Relaxed point defects in TaV2C2 (R-3m)

Each is one defect in a periodic cell, named by the atoms that it adds and removes. Nearby atoms may have rearranged, and its site needn't be the most stable one. Unless it was free, the lattice is the bulk crystal's, which may come from another functional.

One interstitial C atom (C27Ta13V26), relaxed in r2SCAN with the lattice free:
66
Lattice="-4.5285 -4.3575 7.0484 -6.0379 1.743 -7.0484 1.5095 -6.1005 -7.0484" pbc="T T T"
C -6.035 -5.23 -10.578
V -4.551 -4.37 -9.439
C -3.013 -5.23 -8.43
C -4.528 -2.604 -8.423
C -6.035 -5.23 -8.299
Ta -1.513 -6.097 -7.071
Ta -3.022 -3.483 -7.055
Ta -4.526 -0.865 -7.053
Ta -7.551 -6.104 -7.037
Ta -4.52 -6.105 -7.037
Ta -6.035 -3.479 -7.037
C 0.003 -6.973 -5.809
C -9.052 -6.97 -5.678
C -6.036 -6.975 -5.666
C -3.019 -6.972 -5.678
C -7.546 -4.356 -5.666
C -4.523 -4.357 -5.666
C -1.518 -4.354 -5.685
C -6.034 -1.746 -5.678
C -3.018 -1.741 -5.682
C -4.517 0.879 -5.685
V -1.481 -7.832 -4.669
V 0.001 -5.258 -4.669
V -1.51 -2.611 -4.652
V -6.059 0.015 -4.669
V -3.011 0 -4.652
V -7.54 -7.848 -4.639
V -4.521 -7.849 -4.647
V -9.061 -5.231 -4.647
V -6.035 -5.23 -4.637
V -3.015 -5.224 -4.639
V -7.55 -2.617 -4.639
V -4.524 -2.609 -4.647
V -6.04 -8.711 -2.412
V -3.02 -8.712 -2.42
V -7.543 -6.097 -2.407
V -4.53 -6.102 -2.407
V -1.483 -6.117 -2.391
V -9.048 -3.485 -2.412
V -6.032 -3.49 -2.407
V -3.018 -3.493 -2.412
V 0.008 -3.485 -2.42
V -4.527 -0.877 -2.42
V -1.507 -0.872 -2.422
V -7.543 -0.844 -2.391
C -4.525 -9.585 -1.393
C -6.038 -6.973 -1.377
C -3.025 -6.98 -1.375
C -7.543 -4.356 -1.377
C -4.524 -4.36 -1.377
C -1.508 -4.355 -1.382
C -9.056 -1.746 -1.382
C -6.024 -1.747 -1.374
C -3.018 -1.744 -1.393
C 0.005 -1.745 -1.393
Ta -4.531 -7.847 -0.004
Ta -6.035 -5.23 -0.005
Ta -3.016 -5.236 -0.007
Ta -7.539 -2.612 -0.007
Ta -4.52 -2.618 -0.004
Ta -1.507 -2.622 -0.022
C -4.527 -6.103 1.366
C -6.032 -3.486 1.366
C -3.014 -3.498 1.364
V -4.527 -4.363 2.396
Ta -4.519 -4.355 7.026
